Relaxed point defects in ZnGaPS (R3m)

Each is one defect in a periodic cell, named by the atoms that it adds and removes. Nearby atoms may have rearranged, and its site needn't be the most stable one. Unless it was free, the lattice is the bulk crystal's, which may come from another functional.

Ti in place of one Ga atom (Ga11P12S12TiZn12, charge +1), loosely relaxed in r2SCAN:
48
Lattice="-7.6687 2.2138 -6.2785 -1.9172 -7.7482 -6.2785 -9.5859 1.1069 6.2785" pbc="T T T"
P -9.583 -5.535 -10.196
Ga -9.589 -3.32 -9.466
S -3.831 -6.648 -7.12
S -13.405 -3.324 -7.112
S -9.573 -3.318 -7.12
S -5.76 -3.324 -7.117
S -7.675 0.001 -7.119
Zn -11.481 -4.443 -6.325
Zn -7.67 -4.435 -6.307
Zn -3.849 -4.437 -6.284
Zn -9.594 -1.109 -6.281
Zn -5.764 -1.114 -6.284
Zn -15.274 -4.467 -6.247
Zn -7.728 2.175 -6.238
P -11.502 -4.454 -3.961
P -13.432 -1.117 -3.952
P -15.326 -4.432 -3.922
P -7.621 -4.406 -3.935
P -3.825 -4.429 -3.948
P -17.252 -1.103 -3.924
P -9.59 -1.107 -3.943
P -5.745 -1.103 -3.949
P -11.503 2.204 -3.948
Ga -13.433 -5.569 -3.179
Ga -5.705 -5.564 -3.18
Ga -15.339 -2.216 -3.187
Ga -11.509 -2.195 -3.188
Ga -7.665 -2.167 -3.181
Ga -3.844 -2.223 -3.191
Ga -13.403 1.087 -3.187
Ga -9.589 1.103 -3.195
Ga -5.75 1.1 -3.19
Ti -9.548 -5.516 -3.07
S -9.591 1.098 -0.85
S -9.578 -5.533 -0.751
S -11.507 -2.227 -0.844
S -7.659 -2.202 -0.835
S -3.83 -2.218 -0.848
S -13.424 1.1 -0.843
S -5.738 1.107 -0.843
Zn -9.584 -3.254 0.029
Zn -5.744 -3.319 -0.007
Zn -11.509 -0.014 -0.013
Zn -7.664 0.019 -0.042
Zn -3.835 -0.013 -0.009
P -11.518 -0.015 2.327
P -7.69 0.008 2.321
Ga -9.619 -1.111 3.101

Ti in place of one Ga atom (Ga11P12S12TiZn12, charge -1, atomic moments summing to 1.5 μB), loosely relaxed in r2SCAN:
48
Lattice="-7.6687 2.2138 -6.2785 -1.9172 -7.7482 -6.2785 -9.5859 1.1069 6.2785" pbc="T T T"
P -9.61 -5.552 -10.166
Ga -9.583 -3.329 -9.463
S -3.83 -6.65 -7.114
S -13.424 -3.321 -7.142
S -9.59 -3.325 -7.121
S -5.735 -3.314 -7.131
S -7.671 0.006 -7.113
Zn -11.525 -4.431 -6.281
Zn -7.655 -4.416 -6.282
Zn -9.588 -1.111 -6.279
Zn -15.299 -4.45 -6.243
Zn -7.709 2.19 -6.21
P -11.54 -4.416 -3.961
P -7.622 -4.403 -3.966
P -3.803 -4.421 -3.951
P -13.419 -1.11 -3.959
P -5.727 -1.088 -3.952
P -15.342 -4.435 -3.913
P -17.256 -1.121 -3.913
P -9.586 -1.108 -3.941
P -11.504 2.209 -3.944
Ga -13.419 -5.53 -3.205
Ga -5.733 -5.514 -3.234
Ga -15.321 -2.213 -3.206
Ga -11.512 -2.225 -3.232
Ga -7.638 -2.212 -3.233
Ga -3.823 -2.21 -3.202
Ga -13.433 1.098 -3.232
Ga -9.611 1.093 -3.18
Ga -5.753 1.109 -3.185
Ti -9.567 -5.525 -3.027
S -11.489 -2.217 -0.856
S -7.67 -2.218 -0.864
S -3.835 -2.22 -0.85
S -13.407 1.106 -0.857
S -9.596 1.096 -0.841
S -5.75 1.106 -0.843
S -9.59 -5.547 -0.632
Zn -13.406 -3.324 -0.01
Zn -9.579 -3.291 0.035
Zn -5.768 -3.331 -0.012
Zn -15.329 0.009 -0.01
Zn -11.51 -0.013 0
Zn -7.673 -0.021 -0.003
Zn -3.837 -0.006 -0.003
P -11.5 -0.009 2.341
P -7.675 -0.041 2.316
Ga -9.572 -1.122 3.073

Ti in place of one Ga atom (Ga11P12S12TiZn12, charge -3, atomic moments summing to 1.5 μB), loosely relaxed in r2SCAN:
48
Lattice="-7.6687 2.2138 -6.2785 -1.9172 -7.7482 -6.2785 -9.5859 1.1069 6.2785" pbc="T T T"
P -9.629 -5.564 -10.149
Ga -9.569 -3.317 -9.486
S -13.436 -3.321 -7.178
S -3.84 -6.646 -7.128
S -9.587 -3.329 -7.139
S -5.731 -3.316 -7.141
S -7.671 -0.01 -7.127
Zn -15.274 -4.465 -6.264
Zn -11.539 -4.399 -6.251
Zn -7.655 -4.418 -6.264
Zn -9.591 -1.123 -6.291
Zn -7.779 2.147 -6.199
P -7.797 -4.496 -3.953
P -13.41 -1.109 -3.962
P -9.589 -1.111 -3.951
P -11.51 2.21 -3.952
P -11.396 -4.454 -3.935
P -15.336 -4.449 -3.914
P -3.798 -4.402 -3.943
P -17.266 -1.103 -3.918
P -5.705 -1.099 -3.942
Ga -13.36 -5.487 -3.257
Ga -5.802 -5.477 -3.318
Ga -11.49 -2.255 -3.272
Ga -7.644 -2.281 -3.316
Ga -13.446 1.127 -3.267
Ga -15.331 -2.213 -3.245
Ga -3.774 -2.185 -3.213
Ga -9.632 1.083 -3.186
Ga -5.739 1.112 -3.202
Ti -9.58 -5.546 -2.753
S -11.496 -2.202 -0.87
S -7.674 -2.22 -0.901
S -3.839 -2.227 -0.857
S -13.402 1.092 -0.868
S -5.749 1.103 -0.855
S -9.6 1.102 -0.838
S -9.626 -5.564 -0.402
Zn -13.395 -3.315 -0.001
Zn -9.577 -3.255 0.01
Zn -5.784 -3.337 -0.014
Zn -15.318 0.007 -0.001
Zn -11.508 -0.01 0.004
Zn -7.665 -0.038 0.024
Zn -3.841 -0.012 -0.013
P -11.479 0.009 2.34
P -7.639 0.08 2.341
Ga -9.518 -1.087 3.024

Ti in place of one Ga atom (Ga11P12S12TiZn12, charge -2, atomic moments summing to 1.9 μB), loosely relaxed in r2SCAN:
48
Lattice="-7.6687 2.2138 -6.2785 -1.9172 -7.7482 -6.2785 -9.5859 1.1069 6.2785" pbc="T T T"
P -9.625 -5.561 -10.16
Ga -9.584 -3.323 -9.484
S -13.433 -3.325 -7.172
S -5.728 -3.312 -7.157
S -3.838 -6.651 -7.118
S -9.585 -3.329 -7.139
S -7.676 -0.005 -7.118
Zn -11.532 -4.413 -6.261
Zn -7.649 -4.416 -6.278
Zn -9.593 -1.125 -6.287
Zn -15.275 -4.475 -6.25
Zn -7.755 2.159 -6.208
P -7.72 -4.458 -3.972
P -3.813 -4.419 -3.965
P -13.422 -1.113 -3.984
P -5.729 -1.099 -3.965
P -15.319 -4.45 -3.908
P -11.427 -4.466 -3.947
P -17.26 -1.091 -3.909
P -9.587 -1.113 -3.947
P -11.508 2.209 -3.948
Ga -5.78 -5.492 -3.276
Ga -11.515 -2.263 -3.27
Ga -7.643 -2.261 -3.271
Ga -13.465 1.112 -3.269
Ga -13.362 -5.504 -3.22
Ga -15.326 -2.213 -3.24
Ga -3.811 -2.205 -3.219
Ga -9.62 1.086 -3.172
Ga -5.749 1.104 -3.206
Ti -9.551 -5.52 -2.767
S -11.499 -2.2 -0.875
S -7.678 -2.218 -0.891
S -3.839 -2.225 -0.863
S -13.401 1.095 -0.874
S -5.745 1.108 -0.86
S -9.594 1.098 -0.834
S -9.605 -5.548 -0.408
Zn -13.401 -3.318 -0.024
Zn -5.784 -3.339 -0.03
Zn -9.59 -3.247 0.027
Zn -15.321 0.007 -0.024
Zn -11.505 -0.007 0.004
Zn -7.661 -0.028 0.02
Zn -3.845 -0.01 -0.009
P -11.486 0.002 2.344
P -7.66 0.077 2.332
Ga -9.523 -1.085 3.057

Ti in place of one Ga atom (Ga11P12S12TiZn12, atomic moments summing to 0.8 μB), relaxed in r2SCAN:
48
Lattice="-7.6687 2.2138 -6.2785 -1.9172 -7.7482 -6.2785 -9.5859 1.1069 6.2785" pbc="T T T"
P -9.601 -5.557 -10.185
Ga -9.573 -3.336 -9.465
S -3.825 -6.658 -7.122
S -13.406 -3.33 -7.141
S -9.576 -3.332 -7.119
S -5.743 -3.329 -7.121
S -7.666 -0.007 -7.122
Zn -11.499 -4.446 -6.308
Zn -7.664 -4.438 -6.287
Zn -3.833 -4.444 -6.279
Zn -13.425 -1.125 -6.278
Zn -9.59 -1.119 -6.288
Zn -5.753 -1.117 -6.277
Zn -15.273 -4.463 -6.249
Zn -7.717 2.17 -6.23
P -11.51 -4.475 -3.978
P -15.33 -4.437 -3.921
P -7.642 -4.429 -3.943
P -3.806 -4.439 -3.94
P -17.246 -1.119 -3.921
P -13.404 -1.114 -3.939
P -9.585 -1.13 -3.948
P -5.735 -1.099 -3.939
P -11.511 2.203 -3.947
Ga -13.419 -5.554 -3.201
Ga -5.729 -5.537 -3.222
Ga -15.317 -2.218 -3.197
Ga -11.498 -2.25 -3.215
Ga -7.646 -2.219 -3.223
Ga -3.83 -2.226 -3.195
Ga -13.437 1.105 -3.213
Ga -9.608 1.08 -3.194
Ga -5.747 1.105 -3.187
Ti -9.563 -5.538 -3.009
S -11.501 -2.232 -0.855
S -7.656 -2.229 -0.864
S -13.421 1.096 -0.855
S -9.586 1.087 -0.852
S -3.837 -2.227 -0.846
S -5.746 1.098 -0.841
S -9.571 -5.542 -0.67
Zn -9.578 -3.273 0.03
Zn -11.509 -0.018 -0.014
Zn -7.664 -0.024 -0.031
Zn -3.835 -0.015 -0.009
P -11.51 -0.018 2.33
P -7.702 -0.007 2.299
Ga -9.593 -1.119 3.079
